Computed properties of Ca2NbN3 (C2/c)

The starting structure is a guess, made by putting other elements into another crystal's structure, and relaxing or resizing it with learned potentials.

r2SCAN: meta-GGA DFT (VASP), gave the structure
HSE06: hybrid DFT (VASP), at the r2SCAN geometry
PBEsol: plane-wave DFT (VASP), relaxed for itself
SevenNet-0: machine-learned potential, relaxed for itself

Computing times, on virtual CPUs of a shared Intel Xeon server
Method | k-points | One run
r2SCAN (VASP) | 4×4×5 | 3.8 min on 2 CPUs
PBEsol (VASP) | 4×4×5 | 3.9 min on 1 CPU
TPSS (VASP) | 4×4×5 | 4.6 min on 2 CPUs
MS1 (VASP) | 4×4×5 | 4.9 min on 2 CPUs
DD-r2SCANH (VASP) | 3×3×3 | 5.4 min on 16 CPUs
HSE06 (VASP) | 3×3×3 | 6.7 min on 16 CPUs
SevenNet-0 | n/a | under 1 s on 1 CPU
One run is the wall time to compute the 12-atom cell from scratch, at fixed geometry with those k-points, plus any analysis of its bands, orbitals and charges, which differs between methods. One run of DD-r2SCANH (VASP) leaves out the run for its permittivity. Semilocal runs correct the energies, forces and stresses of HSE06 (VASP) for a coarse k-mesh, and a single run's time leaves them out.

The HSE06 k-mesh is coarse, which can put its gap about 0.05 eV off.

Property | r2SCAN | HSE06 | PBEsol | SevenNet-0
Band gap (eV) | 1.44 | 2.06 | 1.02 | n/a
Formation energy (eV/atom) | −1.435 | n/a | −1.322 | −1.166
Volume per atom (Å³) | 15.45 | n/a | 15.10 | 15.76
Mean static permittivity | n/a | n/a | 74.7 | n/a
Bulk modulus (GPa) | 124 | n/a | 125 | 114
Harmonic-mean electron mass (m_e) | 0.537 | 0.521 | 0.487 | n/a
Harmonic-mean hole mass (m_e) | 0.59 | 0.56 | 0.56 | n/a
Mean electronic permittivity | n/a | n/a | 6.90 | n/a
Shear modulus (GPa) | 53 | n/a | 52 | 41
Debye temperature from elasticity (K) | 498 | n/a | 489 | 442

In r2SCAN the gap is indirect; the valence edge is mainly N p; the conduction edge is mainly Nb d and Ca d.

At 0 K, PBEsol finds no imaginary vibration at the zone centre.

The crystal is monoclinic, C2/c (No. 15), with a = 10.363 Å, b = 6.739 Å, c = 5.954 Å, β = 116.9°. Its sites are N 4e (0, 0.134, 1/4), 8f (0.1413, 0.439, 0.061); Ca 8f (0.1672, 0.084, 0.080); Nb 4e (0, 0.420, 1/4). Ca has 5 N at 2.37 to 2.49 Å; Nb has 5 N at 1.93 to 2.22 Å.